Relaxed surfaces of PtNi2Si6 (C2/c)

Miller indices refer to the conventional cell with roughly a = 6.8 Å, b = 11.7 Å, c = 6.8 Å, beta = 109.5°. A slab's termination, or an adsorbate's site, needn't be the most stable one. Unless it was free, the lattice is the bulk crystal's, which may come from another functional.

A (010) slab (8 Ni, 4 Pt and 24 Si atoms), relaxed in RPBE:
36
Lattice="6.841 0 0 -2.2259 6.4781 0 0 0 24.2073" pbc="T T F"
Si 0.452 0.831 7.131
Si 5.276 2.408 7.131
Si 2.82 4.159 7.164
Ni -1.669 4.859 7.155
Si 0.682 5.558 7.164
Pt 2.864 1.62 7.283
Si -0.498 4.012 8.95
Si 4 5.705 8.95
Si 4.062 0.762 9.188
Ni -0.556 1.62 9.205
Si 1.667 2.477 9.188
Ni 1.751 4.859 9.262
Pt -1.669 4.859 11.024
Si 0.619 0.879 11.055
Ni 2.864 1.62 11.077
Si 5.109 2.36 11.055
Si 2.806 4.007 11.147
Si 0.696 5.71 11.147
Si 3.919 0.768 13.06
Si 1.809 2.471 13.06
Ni 1.751 4.859 13.13
Pt -0.556 1.62 13.184
Si -0.494 4.118 13.152
Si 3.996 5.6 13.152
Ni 2.864 1.62 14.946
Si 2.949 4.001 15.02
Ni -1.669 4.859 15.002
Si 0.554 5.716 15.02
Si 0.615 0.773 15.257
Si 5.113 2.466 15.257
Pt 1.751 4.859 16.924
Si 3.933 0.92 17.043
Si 1.795 2.319 17.043
Ni -0.556 1.62 17.052
Si -0.661 4.07 17.077
Si 4.163 5.647 17.077

A (010) slab with H added as an adsorbate (1 H, 8 Ni, 4 Pt and 24 Si atoms), relaxed in RPBE with the first 24 atoms held:
37
Lattice="6.841 0 0 -2.2259 6.4781 0 0 0 24.2073" pbc="T T F"
Si 0.452 0.831 5.881
Si 5.276 2.408 5.881
Si 2.82 4.159 5.914
Ni -1.669 4.859 5.905
Si 0.682 5.558 5.914
Pt 2.864 1.62 6.033
Si -0.498 4.012 7.7
Si 4 5.705 7.7
Si 4.062 0.762 7.938
Si 1.667 2.477 7.938
Ni -0.556 1.62 7.955
Ni 1.751 4.859 8.012
Si 0.619 0.879 9.805
Ni 2.864 1.62 9.827
Si 5.109 2.36 9.805
Pt -1.669 4.859 9.774
Si 2.806 4.007 9.897
Si 0.696 5.71 9.897
Si 3.919 0.768 11.81
Si 1.809 2.471 11.81
Pt -0.556 1.62 11.934
Si -0.494 4.118 11.902
Ni 1.751 4.859 11.88
Si 3.996 5.6 11.902
Ni 2.846 1.652 13.686
Si 0.576 5.763 13.736
Si 2.949 4.019 13.769
Ni -1.654 4.854 13.789
Si 0.587 0.782 14.037
Si 5.092 2.451 13.977
Pt 1.67 4.798 15.668
Si 3.87 0.88 15.754
Ni 6.189 1.589 15.824
Si 1.754 2.285 15.832
Si 4.088 5.646 15.819
Si -0.691 4.131 15.903
H 5.831 2.897 16.906

A (010) slab with H added as an adsorbate (1 H, 8 Ni, 4 Pt and 24 Si atoms), relaxed in RPBE with the first 24 atoms held:
37
Lattice="6.841 0 0 -2.2259 6.4781 0 0 0 24.2073" pbc="T T F"
Si 0.452 0.831 5.881
Si 5.276 2.408 5.881
Si 2.82 4.159 5.914
Ni -1.669 4.859 5.905
Si 0.682 5.558 5.914
Pt 2.864 1.62 6.033
Si -0.498 4.012 7.7
Si 4 5.705 7.7
Si 4.062 0.762 7.938
Si 1.667 2.477 7.938
Ni -0.556 1.62 7.955
Ni 1.751 4.859 8.012
Si 0.619 0.879 9.805
Ni 2.864 1.62 9.827
Si 5.109 2.36 9.805
Pt -1.669 4.859 9.774
Si 2.806 4.007 9.897
Si 0.696 5.71 9.897
Si 3.919 0.768 11.81
Si 1.809 2.471 11.81
Pt -0.556 1.62 11.934
Si -0.494 4.118 11.902
Ni 1.751 4.859 11.88
Si 3.996 5.6 11.902
Ni 2.865 1.621 13.691
Si 2.954 3.987 13.756
Ni -1.67 4.861 13.786
Si 0.549 5.733 13.755
Si 0.635 0.784 13.984
Si 5.094 2.459 13.983
Pt 1.752 4.862 15.648
Si -0.548 3.975 15.745
Si 4.051 5.755 15.748
Si 3.946 0.924 15.806
Ni -0.552 1.628 15.767
Si 1.791 2.321 15.806
H -1.672 4.868 16.714

A (010) slab with H added as an adsorbate (1 H, 8 Ni, 4 Pt and 24 Si atoms), relaxed in RPBE with the first 24 atoms held:
37
Lattice="6.841 0 0 -2.2259 6.4781 0 0 0 24.2073" pbc="T T F"
Si 0.452 0.831 5.881
Si 5.276 2.408 5.881
Si 2.82 4.159 5.914
Ni -1.669 4.859 5.905
Si 0.682 5.558 5.914
Pt 2.864 1.62 6.033
Si -0.498 4.012 7.7
Si 4 5.705 7.7
Si 4.062 0.762 7.938
Si 1.667 2.477 7.938
Ni -0.556 1.62 7.955
Ni 1.751 4.859 8.012
Si 0.619 0.879 9.805
Ni 2.864 1.62 9.827
Si 5.109 2.36 9.805
Pt -1.669 4.859 9.774
Si 2.806 4.007 9.897
Si 0.696 5.71 9.897
Si 3.919 0.768 11.81
Si 1.809 2.471 11.81
Pt -0.556 1.62 11.934
Si -0.494 4.118 11.902
Ni 1.751 4.859 11.88
Si 3.996 5.6 11.902
Ni 2.871 1.625 13.693
Si 0.534 5.739 13.73
Si 2.934 3.991 13.766
Ni 5.15 4.881 13.809
Si 0.641 0.816 13.996
Si 5.094 2.489 13.959
Pt 1.752 4.937 15.632
Ni -0.561 1.698 15.744
Si -0.545 4.026 15.736
Si 4.039 5.82 15.738
Si 3.964 0.975 15.834
Si 1.792 2.378 15.767
H 4.876 5.29 16.923

A (010) slab with CO added as an adsorbate (1 C, 8 Ni, 1 O, 4 Pt and 24 Si atoms), relaxed in RPBE with the first 24 atoms held:
38
Lattice="6.841 0 0 -2.2259 6.4781 0 0 0 24.2073" pbc="T T F"
Si 0.452 0.831 5.881
Si 5.276 2.408 5.881
Si 2.82 4.159 5.914
Ni -1.669 4.859 5.905
Si 0.682 5.558 5.914
Pt 2.864 1.62 6.033
Si -0.498 4.012 7.7
Si 4 5.705 7.7
Si 4.062 0.762 7.938
Si 1.667 2.477 7.938
Ni -0.556 1.62 7.955
Ni 1.751 4.859 8.012
Si 0.619 0.879 9.805
Ni 2.864 1.62 9.827
Si 5.109 2.36 9.805
Pt -1.669 4.859 9.774
Si 2.806 4.007 9.897
Si 0.696 5.71 9.897
Si 3.919 0.768 11.81
Si 1.809 2.471 11.81
Pt -0.556 1.62 11.934
Si -0.494 4.118 11.902
Ni 1.751 4.859 11.88
Si 3.996 5.6 11.902
Ni 2.863 1.619 13.694
Ni -1.67 4.858 13.748
Si 0.555 5.712 13.75
Si 2.946 4.004 13.75
Si 0.57 0.805 14.077
Si 5.157 2.433 14.077
Pt 1.751 4.858 15.671
Si 3.89 0.895 15.793
Si 1.836 2.343 15.793
Si -0.65 4.122 15.827
Si 4.151 5.594 15.826
Ni 6.284 1.618 16.039
C 6.281 1.613 17.853
O 6.277 1.606 19.008
